Relaxed point defects in ZnAgInSe3 (C2221)

Each is one defect in a periodic cell, named by the atoms that it adds and removes. Nearby atoms may have rearranged, and its site needn't be the most stable one. Unless it was free, the lattice is the bulk crystal's, which may come from another functional.

Ag in place of one Se atom (Ag9In8Se23Zn8, charge +3), loosely relaxed in r2SCAN:
48
Lattice="8.8868 -2.986 -5.9137 8.8868 -2.986 5.9137 -8.8868 -8.9579 0" pbc="T T T"
Se 5.644 -4.494 -4.608
Se 3.101 -7.444 -4.344
Zn 4.58 -8.896 -3.005
Ag 7.231 -5.996 -3.025
In 1.5 -5.905 -2.971
Ag 7.257 -3.151 -2.994
Zn 4.344 -2.914 -3.042
In 2.014 -12.223 -2.554
Ag -1.809 -8.71 -2.612
Se 5.644 -13.4 -1.608
Se 11.988 -7.478 -1.593
Se 3.204 -4.506 -1.584
Se 8.828 -10.435 -1.484
Se 0.097 -7.474 -1.462
Se 8.928 -4.481 -1.458
Se -3.152 -10.507 -1.406
Se 3.282 -10.357 -1.445
Se 5.805 -7.444 -1.435
In 15.77 -6.442 -0.689
Ag 10.777 -11.582 -0.335
Zn 13.141 -9.145 -0.149
In -1.494 -5.961 -0.056
Ag 1.676 -8.951 0.03
In 7.421 -8.869 0.029
Zn -4.488 -8.786 0.024
Zn 4.443 -5.979 -0.011
Ag 1.688 -3.261 0.036
Zn 4.524 -11.901 0.078
Ag 10.553 -6.163 0.1
In 7.38 -2.949 0.154
Se 5.876 -10.418 1.442
Se -3.075 -7.409 1.419
Se 11.972 -4.404 1.432
Se 3.06 -1.454 1.36
Se 0.024 -10.344 1.478
Se 3.143 -7.414 1.502
Se -0.036 -4.464 1.475
Se 5.807 -4.51 1.474
Se 8.806 -7.328 1.595
Zn 4.385 -2.993 2.778
In 1.558 -11.845 2.907
Zn 4.53 -8.915 2.875
In 1.487 -5.995 2.92
Ag -1.612 -8.931 2.951
Ag 7.388 -5.684 3.24
Se 3.177 -10.408 4.333
Se 5.819 -7.448 4.406
Se 9.161 -4.367 4.635

Ag in place of one Se atom (Ag9In8Se23Zn8, charge -1), relaxed in r2SCAN:
48
Lattice="8.8868 -2.986 -5.9137 8.8868 -2.986 5.9137 -8.8868 -8.9579 0" pbc="T T T"
Ag 1.151 -9.596 -5.326
Se 5.673 -4.586 -4.591
Se 3.008 -7.635 -4.454
Ag -0.677 -10.82 -3.451
In 1.947 -11.417 -3.42
Zn 4.463 -3.119 -3.074
Zn 4.541 -8.92 -2.954
In 1.586 -5.977 -3.039
Ag 7.352 -5.742 -2.928
Ag -1.827 -8.425 -2.669
Se 9.062 -4.168 -1.727
Se 5.672 -13.523 -1.569
Se -3.029 -10.525 -1.597
Se 11.969 -7.524 -1.546
Se 5.879 -7.431 -1.49
Se 3.106 -4.51 -1.516
Se 3.339 -10.431 -1.427
Se 0.128 -7.432 -1.402
Se 8.963 -10.631 -1.263
Ag 10.406 -5.882 -0.169
Zn -4.415 -9 -0.117
In 7.451 -3.042 -0.056
Zn 4.442 -12.092 -0.033
Ag 1.634 -9.134 0.034
Zn 13.204 -9.078 0.011
In 7.362 -8.988 0.007
Zn 4.438 -6.024 -0.034
In -1.513 -5.949 0.027
Ag 1.519 -3.007 0.009
In 16.226 -5.726 0.128
Se 5.657 -10.403 1.408
Se -3.083 -7.491 1.406
Se 8.907 -7.436 1.435
Se 5.819 -4.521 1.361
Se 3.214 -1.533 1.387
Se -0.04 -10.466 1.528
Se 3.078 -7.469 1.511
Se 11.959 -4.508 1.509
Se -0.02 -4.503 1.578
Zn 4.445 -3.072 2.861
In 1.493 -12.01 3.005
Zn 4.36 -8.974 3.011
In 1.474 -6.077 3.036
Ag 7.298 -5.976 2.988
Ag -1.605 -8.91 3.074
Se 2.994 -10.449 4.488
Se 5.755 -7.521 4.453
Se 8.806 -4.452 4.492

Ag in place of one Se atom (Ag9In8Se23Zn8, charge -3), loosely relaxed in r2SCAN:
48
Lattice="8.8868 -2.986 -5.9137 8.8868 -2.986 5.9137 -8.8868 -8.9579 0" pbc="T T T"
Ag 0.273 -9.745 -4.899
Se 5.582 -4.551 -4.648
Se 3.059 -7.653 -4.469
In 1.913 -11.328 -3.461
Ag -0.886 -11.634 -3.217
Zn 4.435 -3.094 -3.07
Zn 4.615 -8.871 -2.97
In 1.604 -6.055 -3.046
Ag 7.435 -5.57 -3.042
Ag -1.625 -8.86 -2.933
Se 11.886 -7.622 -1.702
Se 5.709 -13.42 -1.638
Se 3.149 -4.563 -1.55
Se -3.061 -10.568 -1.51
Se 3.351 -10.376 -1.463
Se 0.036 -7.459 -1.485
Se 6.063 -7.451 -1.536
Se 9.138 -4.291 -1.449
Se 8.972 -10.926 -0.761
Ag 1.703 -2.816 -0.167
Zn 4.473 -12.019 -0.061
Zn 13.111 -9.057 -0.096
Zn -4.387 -8.907 -0.08
Zn 4.559 -6.089 -0.091
In -1.485 -5.81 -0.063
Ag 1.721 -8.94 -0.006
Ag 10.59 -6.159 -0.016
In 7.386 -9.085 0.066
In 16.145 -5.683 0.099
In 7.469 -3.025 0.078
Se -0.051 -4.159 1.232
Se -2.97 -7.421 1.393
Se 5.805 -4.504 1.392
Se 3.27 -1.462 1.427
Se 5.673 -10.457 1.479
Se 0.022 -10.329 1.487
Se 8.878 -7.465 1.528
Se 3.191 -7.37 1.452
Se 11.975 -4.454 1.49
Zn 4.34 -8.95 2.913
In 1.009 -6.234 2.872
In 1.565 -11.854 2.97
Ag 7.321 -5.891 3.047
Zn 4.405 -3.089 2.955
Ag -1.418 -8.688 3.14
Se 5.714 -7.494 4.375
Se 8.851 -4.282 4.43
Se 3.062 -10.376 4.497

Ag in place of one Se atom (Ag9In8Se23Zn8, charge +2, atomic moments summing to 0.6 μB), relaxed in r2SCAN:
48
Lattice="8.8868 -2.986 -5.9137 8.8868 -2.986 5.9137 -8.8868 -8.9579 0" pbc="T T T"
Se 5.69 -4.473 -4.498
Se 3.16 -7.4 -4.358
Ag 7.76 -2.838 -3.251
In 1.628 -11.9 -3.012
Zn 4.538 -8.943 -2.97
In 1.49 -5.951 -2.967
Zn 4.335 -3.028 -2.986
Ag -1.747 -8.89 -2.857
Ag 7.307 -5.805 -2.893
Se 3.158 -10.417 -1.553
Se 12.002 -7.488 -1.565
Se 5.736 -13.413 -1.488
Se -3.08 -10.607 -1.478
Se 8.857 -10.452 -1.463
Se 0.016 -7.528 -1.521
Se 5.802 -7.445 -1.468
Se 3.073 -4.507 -1.497
Se 9.003 -4.484 -1.384
Ag 10.809 -11.619 -0.295
Zn 13.277 -9.036 -0.111
In 16.171 -5.934 -0.071
Zn 4.394 -11.948 -0.019
Ag 1.646 -8.972 -0.017
Zn -4.41 -8.925 -0.024
In 7.356 -8.913 0.01
In -1.498 -5.983 -0.041
Zn 4.404 -6.013 -0.029
Ag 10.544 -6.164 0.1
Ag 1.583 -3.073 0.079
In 7.39 -3.043 0.146
Se 5.765 -10.45 1.394
Se -3.087 -7.445 1.408
Se 3.149 -1.471 1.422
Se 0.013 -10.392 1.477
Se 3.108 -7.456 1.503
Se 8.804 -7.393 1.549
Se -0.075 -4.461 1.51
Se 5.726 -4.503 1.459
Se 11.964 -4.453 1.488
In 1.523 -11.907 2.941
Zn 4.484 -8.95 2.917
In 1.494 -5.979 2.922
Zn 4.448 -2.975 2.928
Ag -1.602 -8.938 2.952
Ag 7.312 -5.791 3.085
Se 3.161 -10.483 4.374
Se 5.809 -7.484 4.417
Se 8.958 -4.411 4.542

Ag in place of one Zn atom (Ag9In8Se24Zn7, charge -1), relaxed in r2SCAN:
48
Lattice="8.8868 -2.986 -5.9137 8.8868 -2.986 5.9137 -8.8868 -8.9579 0" pbc="T T T"
Se 5.798 -4.522 -4.521
Se 0.052 -10.478 -4.435
Se 3.125 -7.451 -4.362
Ag -1.579 -8.976 -2.986
Zn 4.518 -3.021 -3.023
In 1.541 -12.004 -2.917
Zn 4.508 -8.936 -2.919
In 1.517 -5.977 -2.935
Ag 7.305 -5.987 -2.948
Se -3.077 -10.549 -1.56
Se 3.128 -4.472 -1.556
Se 3.125 -10.465 -1.509
Se 8.896 -10.441 -1.45
Se -0.027 -7.469 -1.475
Se 12.005 -7.533 -1.471
Se 5.781 -13.473 -1.422
Se 5.765 -7.433 -1.404
Se 8.894 -4.534 -1.437
Zn 4.43 -11.944 -0.006
Ag 10.513 -11.933 0.027
Ag -4.507 -8.951 -0.015
Ag 1.588 -8.969 -0.002
Zn 13.323 -9.023 -0.01
In 7.358 -8.938 0.004
Ag 10.517 -5.996 0.041
In 16.283 -5.985 0.002
Zn 4.41 -5.911 0.007
Ag 1.625 -2.964 -0.033
In 7.321 -3.001 -0.048
In -1.539 -5.977 0.057
Se -0.058 -10.44 1.43
Se 5.778 -10.433 1.426
Se 8.882 -7.452 1.5
Se -3.071 -7.386 1.543
Se 3.094 -7.404 1.468
Se 5.759 -4.455 1.463
Se 12.019 -4.453 1.508
Se 0.03 -4.442 1.458
Se 3.067 -1.584 1.621
In 1.527 -11.883 2.908
Zn 4.431 -8.929 2.889
Ag -1.586 -8.963 3
In 1.514 -5.96 2.958
Ag 7.273 -5.961 2.984
Zn 4.433 -3.016 3.015
Se 3.045 -10.344 4.277
Se 8.915 -4.466 4.395
Se 5.773 -7.515 4.454

Ag in place of one In atom (Ag9In7Se24Zn8, charge -2), relaxed in r2SCAN:
48
Lattice="8.8868 -2.986 -5.9137 8.8868 -2.986 5.9137 -8.8868 -8.9579 0" pbc="T T T"
Se 5.758 -4.447 -4.495
Se -0.003 -10.415 -4.416
Se 3.079 -7.42 -4.409
Ag 7.219 -6.015 -2.955
In 1.492 -5.88 -2.982
In 1.526 -11.927 -2.944
Ag -1.66 -8.914 -2.947
Zn 4.473 -8.86 -2.945
Zn 4.451 -2.987 -2.95
Se 11.99 -7.491 -1.557
Se 3.128 -10.457 -1.538
Se 8.906 -10.487 -1.508
Se 0.018 -7.467 -1.477
Se 3.118 -4.466 -1.497
Se 8.889 -4.523 -1.516
Se 5.743 -13.43 -1.448
Se -3.099 -10.497 -1.421
Se 5.764 -7.5 -1.445
Zn 4.455 -6.019 -0.086
Ag 10.48 -11.923 -0.036
Zn -4.447 -8.965 0.005
Ag 7.405 -8.961 0
Zn 13.274 -8.954 -0.013
Ag 1.634 -8.95 0.017
In -1.525 -5.976 -0.004
Ag 10.49 -6.01 0.021
In 16.234 -5.919 0.007
Ag 1.583 -2.965 0.006
In 7.376 -3.049 0.009
Zn 4.434 -11.887 0.067
Se 5.772 -10.435 1.424
Se -3.132 -7.442 1.443
Se 5.767 -4.5 1.442
Se 0.006 -10.469 1.458
Se 3.164 -7.445 1.506
Se 8.902 -7.427 1.486
Se 0.004 -4.478 1.47
Se 11.997 -4.471 1.516
Se 3.122 -1.477 1.524
Zn 4.493 -9.04 2.903
In 1.534 -11.952 2.968
Ag -1.578 -8.939 2.968
In 1.498 -6.069 2.958
Ag 7.302 -6.035 2.969
Zn 4.478 -3.008 2.958
Se 3.121 -10.491 4.417
Se 8.852 -4.459 4.444
Se 5.736 -7.503 4.478

Ag in place of one In atom (Ag9In7Se24Zn8, charge -1, atomic moments summing to 0.7 μB), relaxed in r2SCAN:
48
Lattice="8.8868 -2.986 -5.9137 8.8868 -2.986 5.9137 -8.8868 -8.9579 0" pbc="T T T"
Se 5.766 -4.469 -4.471
Se -0.003 -10.418 -4.429
Se 3.08 -7.438 -4.416
In 1.522 -11.938 -2.95
Ag -1.649 -8.907 -2.967
Zn 4.445 -8.922 -2.978
In 1.515 -5.91 -2.957
Ag 7.232 -6.02 -2.936
Zn 4.451 -2.989 -2.947
Se 3.118 -10.47 -1.532
Se 8.896 -10.411 -1.526
Se 0.01 -7.473 -1.479
Se 5.751 -7.543 -1.477
Se 12.005 -7.473 -1.539
Se 3.143 -4.491 -1.489
Se 8.882 -4.508 -1.497
Se 5.759 -13.432 -1.437
Se -3.107 -10.472 -1.442
Ag 10.435 -11.892 -0.057
Zn 4.473 -6.032 -0.059
Zn -4.458 -8.964 0.003
Ag 1.624 -8.959 0.007
Ag 7.36 -8.956 0.001
Zn 13.281 -8.96 -0.009
In -1.526 -5.977 0.002
Ag 10.475 -6.007 0.027
In 16.241 -5.947 0.007
Ag 1.597 -2.976 -0.003
In 7.366 -3.015 0.009
Zn 4.436 -11.893 0.062
Se 5.747 -10.399 1.443
Se -3.123 -7.462 1.438
Se 5.78 -4.496 1.439
Se 0.006 -10.451 1.473
Se 3.156 -7.455 1.499
Se 8.916 -7.475 1.483
Se 0.005 -4.467 1.47
Se 11.999 -4.471 1.515
Se 3.121 -1.481 1.518
Zn 4.466 -9.004 2.948
In 1.539 -6.017 2.937
Ag 7.319 -6.043 2.94
In 1.532 -11.953 2.97
Ag -1.559 -8.932 2.981
Zn 4.484 -2.998 2.956
Se 3.096 -10.469 4.428
Se 8.862 -4.484 4.435
Se 5.753 -7.488 4.478

Zn in place of one Se atom (Ag8In8Se23Zn9, charge +2), relaxed in r2SCAN:
48
Lattice="8.8868 -2.986 -5.9137 8.8868 -2.986 5.9137 -8.8868 -8.9579 0" pbc="T T T"
Se 5.647 -4.498 -4.592
Se 3.122 -7.461 -4.36
Zn 7.737 -2.722 -3.129
In 1.658 -11.942 -2.98
Zn 4.552 -8.929 -2.971
In 1.486 -5.962 -2.987
Ag 7.268 -5.626 -2.956
Zn 4.332 -3.095 -3.045
Ag -1.707 -8.837 -2.889
Se -2.99 -10.684 -1.59
Se 3.163 -10.421 -1.552
Se 11.992 -7.515 -1.562
Se 8.845 -10.455 -1.507
Se 0.024 -7.523 -1.501
Se 5.837 -7.409 -1.507
Se 3.059 -4.508 -1.512
Se 5.786 -13.453 -1.415
Se 8.972 -4.465 -1.405
Ag 10.773 -11.631 -0.326
Zn 13.243 -9.09 -0.104
Zn 4.401 -6.016 -0.067
Zn 4.415 -11.963 -0.022
Ag 1.656 -8.971 -0.005
In 7.38 -8.895 -0.022
In -1.499 -5.967 -0.043
Zn -4.521 -8.809 0.074
Ag 10.565 -6.141 0.088
In 16.287 -5.876 0.11
Ag 1.557 -3.074 0.062
In 7.38 -3.028 0.197
Se 5.781 -10.44 1.36
Se -3.063 -7.449 1.433
Se 3.162 -1.501 1.444
Se 0.039 -10.398 1.49
Se 3.12 -7.449 1.492
Se 8.819 -7.389 1.533
Se 5.713 -4.509 1.455
Se -0.104 -4.434 1.524
Se 11.969 -4.449 1.493
Zn 4.5 -8.961 2.888
In 1.486 -5.969 2.895
In 1.498 -11.962 2.971
Ag -1.626 -9.002 2.965
Zn 4.497 -3.002 2.998
Ag 7.289 -5.828 3.076
Se 3.153 -10.491 4.347
Se 5.788 -7.514 4.409
Se 8.905 -4.417 4.555

Zn in place of one Se atom (Ag8In8Se23Zn9, charge -2), relaxed in r2SCAN:
48
Lattice="8.8868 -2.986 -5.9137 8.8868 -2.986 5.9137 -8.8868 -8.9579 0" pbc="T T T"
Zn -0.129 -9.574 -4.494
Se 5.707 -4.552 -4.469
Se 3.245 -7.468 -4.303
In 1.359 -11.627 -3.465
Zn 4.419 -3.129 -2.969
In 1.518 -6.083 -2.936
Zn 4.487 -9.085 -2.827
Ag -1.822 -8.704 -2.773
Ag 7.282 -5.879 -2.841
Se 9.008 -4.403 -1.562
Se -3.086 -10.578 -1.489
Se 3.102 -10.592 -1.539
Se 8.913 -10.524 -1.484
Se 11.974 -7.54 -1.54
Se 3.068 -4.571 -1.464
Se 5.7 -13.616 -1.428
Se 5.842 -7.56 -1.405
Se 0.011 -7.527 -1.361
Zn 4.35 -12.092 -0.101
Ag 10.704 -11.849 -0.016
Zn -4.446 -9.109 0.001
Ag 1.667 -9.14 0.039
Zn 13.308 -8.982 -0.016
Zn 4.451 -6.049 -0.013
Ag 10.432 -5.994 -0.036
In 7.425 -3.109 -0.029
Ag 1.569 -2.937 -0.033
In 7.379 -9.087 0.088
In -1.562 -5.996 0.064
In 16.303 -5.687 0.472
Se 5.597 -10.455 1.41
Se -3.131 -7.531 1.447
Se 5.804 -4.565 1.423
Se -0.05 -10.491 1.517
Se 3.068 -7.468 1.51
Se 8.895 -7.523 1.523
Se -0.063 -4.419 1.473
Se 3.152 -1.546 1.5
Se 11.965 -4.536 1.557
In 1.456 -5.962 2.915
Zn 4.465 -3.042 2.905
In 1.445 -12.051 2.998
Zn 4.374 -8.979 2.974
Ag -1.695 -9.047 3.08
Ag 7.361 -5.952 3.06
Se 3.099 -10.556 4.421
Se 5.753 -7.54 4.454
Se 8.786 -4.385 4.572

Zn in place of one Se atom (Ag8In8Se23Zn9, charge -4), loosely relaxed in r2SCAN:
48
Lattice="8.8868 -2.986 -5.9137 8.8868 -2.986 5.9137 -8.8868 -8.9579 0" pbc="T T T"
Se 0.576 -9.975 -4.563
Se 5.211 -4.969 -4.461
Zn 3.846 -7.078 -4.136
Ag -1.412 -9.142 -3.058
Zn 4.407 -9.079 -3.086
In 1.618 -11.705 -3.008
In 1.698 -6.237 -3.046
Ag 7.126 -5.874 -2.893
Zn 4.343 -3.288 -2.891
Se 11.923 -7.339 -1.754
Se -3.115 -10.551 -1.581
Se 8.921 -4.374 -1.624
Se 3.192 -10.469 -1.371
Se 8.88 -10.406 -1.421
Se -0.103 -7.454 -1.436
Se 5.805 -13.57 -1.348
Se 5.781 -7.502 -1.279
Se 2.968 -4.449 -1.246
Zn 12.768 -9.387 -0.566
Zn -4.426 -8.971 -0.138
Zn 4.474 -12.058 -0.01
Ag 1.559 -8.881 -0.006
In -1.659 -6.001 -0.012
Ag 10.439 -5.954 -0.048
Zn 4.438 -5.91 0.047
In 7.394 -2.946 -0.049
In 7.431 -8.836 0.147
Ag 1.411 -2.833 0.082
Ag 11.092 -11.166 0.167
In 16.176 -5.911 0.788
Se 5.84 -10.531 1.431
Se -3.029 -7.679 1.42
Se 0.047 -10.482 1.487
Se -0.174 -4.454 1.487
Se 5.846 -4.397 1.46
Se 3.131 -1.376 1.477
Se 3.112 -7.438 1.557
Se 8.974 -7.385 1.587
Se 12.03 -4.558 1.553
Zn 4.515 -9.068 2.904
In 1.42 -5.944 2.899
Zn 4.523 -2.84 2.885
In 1.55 -12.039 3.012
Ag 7.493 -5.784 3.039
Ag -1.544 -9.063 3.141
Se 5.886 -7.517 4.224
Se 3.094 -10.425 4.385
Se 8.802 -4.216 4.611

Zn in place of one Se atom (Ag8In8Se23Zn9, charge +1, atomic moments summing to 0.6 μB), relaxed in r2SCAN:
48
Lattice="8.8868 -2.986 -5.9137 8.8868 -2.986 5.9137 -8.8868 -8.9579 0" pbc="T T T"
Se 5.583 -4.591 -4.606
Se 3.088 -7.535 -4.333
In 1.645 -11.588 -3.192
Zn -1.065 -11.53 -3.193
In 1.506 -5.975 -2.967
Ag 7.314 -5.559 -2.968
Zn 4.359 -3.138 -3.046
Zn 4.593 -8.929 -2.913
Ag -1.725 -8.778 -2.809
Se -2.988 -10.692 -1.587
Se 11.966 -7.527 -1.565
Se 5.736 -13.486 -1.454
Se 8.846 -10.476 -1.501
Se 3.254 -10.416 -1.498
Se 5.894 -7.379 -1.502
Se 3.065 -4.517 -1.482
Se 9.039 -4.358 -1.489
Se 0.047 -7.512 -1.45
Ag 10.721 -11.722 -0.286
Zn 13.18 -9.133 -0.09
Zn 4.423 -11.999 -0.022
Ag 1.658 -9.04 0.009
In 7.387 -8.908 -0.008
Ag 10.521 -6.082 0.037
In -1.503 -5.954 -0.021
Zn 4.43 -6.028 -0.045
Zn -4.475 -8.874 0.057
In 7.417 -3.094 0.139
Ag 1.568 -3.009 0.058
In 16.183 -5.868 0.152
Se 5.789 -10.454 1.374
Se -3.06 -7.45 1.432
Se 0.018 -10.438 1.499
Se 3.113 -7.465 1.491
Se 8.846 -7.411 1.536
Se 5.728 -4.516 1.457
Se 11.975 -4.475 1.51
Se -0.086 -4.425 1.52
Se 3.156 -1.456 1.461
Zn 4.485 -8.983 2.889
In 1.478 -5.977 2.893
Zn 4.439 -2.997 2.947
In 1.485 -11.997 2.986
Ag -1.635 -9.024 2.968
Ag 7.291 -5.865 3.08
Se 3.158 -10.524 4.353
Se 5.762 -7.533 4.415
Se 8.854 -4.404 4.572

Zn in place of one Se atom (Ag8In8Se23Zn9, charge -1, atomic moments summing to 0.6 μB), relaxed in r2SCAN:
48
Lattice="8.8868 -2.986 -5.9137 8.8868 -2.986 5.9137 -8.8868 -8.9579 0" pbc="T T T"
Zn -0.109 -10 -4.46
Se 5.711 -4.536 -4.474
Se 3.217 -7.461 -4.304
In 1.577 -11.581 -3.251
Zn 4.413 -3.107 -2.968
Zn 4.548 -9.019 -2.861
In 1.533 -6.016 -2.942
Ag 7.341 -5.873 -2.888
Ag -1.763 -8.774 -2.832
Se 9.028 -4.345 -1.605
Se 5.599 -13.562 -1.509
Se -3.091 -10.561 -1.498
Se 3.195 -10.477 -1.455
Se 11.962 -7.546 -1.53
Se 8.882 -10.575 -1.398
Se 0.025 -7.532 -1.438
Se 5.863 -7.491 -1.419
Se 3.067 -4.533 -1.448
Ag 10.425 -5.962 -0.072
Zn 4.352 -12.076 -0.036
Zn -4.443 -9.086 -0.005
Zn 13.309 -8.986 -0.016
In -1.543 -6.02 0.029
Zn 4.437 -6.034 -0.001
In 7.423 -3.085 -0.047
Ag 1.505 -2.97 0.003
Ag 10.659 -11.904 0.057
Ag 1.604 -9.086 0.057
In 7.367 -9.018 0.075
In 16.135 -5.707 0.246
Se 5.661 -10.463 1.42
Se -3.122 -7.522 1.444
Se 5.797 -4.539 1.411
Se -0.052 -10.494 1.52
Se 3.089 -7.487 1.525
Se 8.9 -7.476 1.505
Se -0.042 -4.513 1.513
Se 3.104 -1.513 1.481
Se 11.944 -4.525 1.559
Zn 4.394 -3.074 2.864
In 1.436 -12.038 3.019
Zn 4.4 -8.996 2.986
In 1.467 -6.047 2.982
Ag 7.327 -5.954 3.045
Ag -1.676 -9.041 3.056
Se 3.089 -10.547 4.435
Se 5.76 -7.54 4.462
Se 8.757 -4.398 4.573

Zn in place of one Se atom (Ag8In8Se23Zn9, charge -3, atomic moments summing to 0.6 μB), relaxed in r2SCAN:
48
Lattice="8.8868 -2.986 -5.9137 8.8868 -2.986 5.9137 -8.8868 -8.9579 0" pbc="T T T"
Se 0.577 -10.019 -4.57
Se 5.166 -4.916 -4.455
Zn 3.717 -6.919 -4.053
Ag -1.419 -9.153 -3.1
Zn 4.332 -9.086 -3.103
In 1.6 -11.745 -2.999
Ag 7.143 -5.777 -2.956
In 1.618 -6.119 -2.887
Zn 4.303 -3.203 -2.887
Se 11.965 -7.425 -1.699
Se -3.105 -10.517 -1.566
Se 8.926 -4.4 -1.592
Se 5.735 -7.521 -1.45
Se 5.813 -13.562 -1.36
Se 9.045 -10.458 -1.368
Se 3.157 -10.45 -1.389
Se -0.14 -7.474 -1.42
Se 2.953 -4.359 -1.209
Zn 12.911 -9.441 -0.524
Zn -4.419 -8.968 -0.101
Zn 4.465 -12.054 -0.04
Ag 1.536 -8.88 0.014
In 7.406 -8.894 0.013
In -1.649 -5.983 0.016
Ag 10.457 -6 -0.041
Zn 4.423 -5.919 -0.033
In 7.386 -2.952 -0.042
Ag 1.389 -2.762 0.16
Ag 11.262 -11.329 0.259
In 16.182 -5.909 0.753
Se 5.849 -10.537 1.38
Se 5.835 -4.441 1.423
Se 0.01 -10.461 1.5
Se -3.059 -7.605 1.479
Se 3.15 -7.447 1.508
Se 8.918 -7.444 1.518
Se -0.156 -4.457 1.514
Se 11.993 -4.52 1.534
Se 3.167 -1.387 1.52
Zn 4.523 -9.096 2.862
In 1.467 -5.963 2.871
Zn 4.539 -2.905 2.916
In 1.518 -12.018 3.018
Ag 7.497 -5.8 2.987
Ag -1.516 -9.004 3.188
Se 5.901 -7.546 4.202
Se 3.126 -10.44 4.373
Se 8.783 -4.247 4.591

Zn in place of one Ag atom (Ag7In8Se24Zn9, charge +1), relaxed in r2SCAN:
48
Lattice="8.8868 -2.986 -5.9137 8.8868 -2.986 5.9137 -8.8868 -8.9579 0" pbc="T T T"
Se 5.766 -4.477 -4.499
Se -0.009 -10.424 -4.442
Se 3.131 -7.455 -4.402
Ag 7.28 -5.968 -2.956
Zn 4.472 -2.994 -2.981
In 1.474 -11.934 -2.94
Ag -1.581 -8.973 -2.903
Zn 4.457 -8.933 -2.934
In 1.569 -5.977 -2.942
Se 12.01 -7.524 -1.565
Se 5.753 -13.424 -1.469
Se 8.884 -10.477 -1.489
Se 3.114 -4.464 -1.505
Se 8.893 -4.517 -1.454
Se -3.144 -10.462 -1.438
Se 3.028 -10.381 -1.433
Se 0.083 -7.544 -1.395
Se 5.782 -7.484 -1.432
Zn 4.429 -11.938 0.02
Ag 10.496 -11.938 0.009
Zn -4.49 -8.953 0.003
Zn 1.587 -8.951 0.001
In 7.376 -8.971 0.008
Zn 13.319 -8.98 -0.027
In -1.551 -5.996 0.041
Zn 4.424 -5.966 -0.032
Ag 10.508 -6.048 0.008
In 16.229 -5.949 -0.009
In 7.347 -2.99 -0.032
Ag 1.59 -2.918 -0.012
Se 0.081 -10.375 1.385
Se 3.039 -7.528 1.433
Se 5.765 -4.466 1.44
Se -0.006 -4.45 1.439
Se 5.799 -10.465 1.452
Se -3.155 -7.465 1.471
Se 8.892 -7.488 1.514
Se 12 -4.477 1.49
Se 3.097 -1.442 1.545
In 1.56 -11.937 2.944
Ag -1.579 -8.973 2.929
Zn 4.462 -9.004 2.928
In 1.479 -5.974 2.934
Ag 7.273 -5.983 2.964
Zn 4.453 -2.978 2.951
Se 3.114 -10.455 4.394
Se 5.768 -7.527 4.442
Se 8.866 -4.444 4.388

In in place of one Se atom (Ag8In9Se23Zn8, charge +3), loosely relaxed in r2SCAN:
48
Lattice="8.8868 -2.986 -5.9137 8.8868 -2.986 5.9137 -8.8868 -8.9579 0" pbc="T T T"
In 3.591 -8.126 -5.055
Se 5.855 -4.416 -4.525
Se -0.015 -10.335 -4.309
Zn 4.507 -2.913 -3.056
In 1.495 -12.009 -2.989
Ag 7.276 -5.976 -2.985
Ag -1.673 -8.832 -2.858
In 1.137 -5.486 -2.532
Zn 4.868 -9.501 -2.434
Se 3.323 -4.603 -1.652
Se 11.965 -7.306 -1.573
Se 5.779 -13.432 -1.455
Se -3.091 -10.498 -1.472
Se 8.916 -10.326 -1.463
Se 5.822 -7.527 -1.461
Se 8.849 -4.511 -1.489
Se 3.025 -10.576 -1.415
Se 0.007 -7.473 -1.407
Zn 13.848 -8.375 -0.605
Ag 10.187 -12.231 -0.305
Ag 1.699 -3.193 -0.193
Zn -4.542 -9.116 -0.091
Zn 4.405 -12.031 0.029
Zn 4.464 -6.061 0.036
Ag 10.442 -5.916 0.046
In 16.336 -5.845 0.019
In 7.364 -3.006 0.016
Ag 1.572 -9.022 0.1
In 7.397 -8.921 0.122
In -1.469 -6.003 0.152
Se 5.758 -10.455 1.411
Se -3.238 -7.469 1.385
Se 5.733 -4.468 1.436
Se 3.029 -1.524 1.418
Se -0.115 -10.384 1.536
Se 3.103 -7.456 1.504
Se 0.049 -4.399 1.458
Se 11.962 -4.449 1.542
Se 8.754 -7.238 1.567
Zn 4.432 -8.993 2.846
In 1.437 -11.933 2.92
In 1.588 -5.91 2.928
Zn 4.468 -2.884 2.862
Ag -1.658 -8.799 3.068
Ag 7.095 -5.819 3.198
Se 3.148 -10.494 4.349
Se 8.918 -4.472 4.509
Se 5.678 -7.606 4.577

In in place of one Se atom (Ag8In9Se23Zn8, charge -3), relaxed in r2SCAN:
48
Lattice="8.8868 -2.986 -5.9137 8.8868 -2.986 5.9137 -8.8868 -8.9579 0" pbc="T T T"
Se 5.793 -4.433 -4.54
In 0.043 -9.575 -4.431
Se 3.216 -7.487 -4.379
In 1.242 -11.672 -3.104
Zn 4.451 -3.124 -2.988
Zn 4.448 -9.06 -2.86
In 1.475 -6.192 -2.93
Ag 7.177 -5.814 -2.826
Ag -1.885 -9.094 -2.738
Se 8.991 -10.448 -1.612
Se 5.707 -13.554 -1.452
Se 3.144 -10.554 -1.45
Se 11.993 -7.524 -1.52
Se 3.07 -4.62 -1.534
Se 5.824 -7.567 -1.42
Se -0.151 -7.507 -1.363
Se 8.927 -4.519 -1.38
Se -3.276 -10.638 -1.285
Ag 10.781 -11.96 -0.252
Ag 1.668 -2.91 -0.115
Zn 4.449 -12.021 -0.02
In 7.4 -9.149 0.012
Ag 1.586 -9.036 -0.036
Zn 13.342 -8.936 0.036
Zn 4.441 -6.05 -0.028
Ag 10.479 -6.066 0.054
In -1.532 -5.901 0.125
In 7.36 -3.095 0.054
Zn -4.555 -9.057 0.156
In 16.492 -5.661 0.221
Se -0.027 -10.481 1.512
Se 5.7 -10.457 1.487
Se 8.9 -7.605 1.501
Se -3.134 -7.488 1.479
Se 3.054 -7.436 1.482
Se 5.733 -4.566 1.472
Se 12.009 -4.534 1.533
Se -0.059 -4.221 1.47
Se 3.009 -1.506 1.619
In 1.464 -5.831 2.836
Zn 4.418 -8.927 2.91
Zn 4.41 -2.996 2.939
In 1.483 -12.05 2.969
Ag 7.291 -6.089 2.955
Ag -1.656 -9.013 3.065
Se 3.245 -10.625 4.291
Se 8.804 -4.517 4.4
Se 5.715 -7.525 4.491
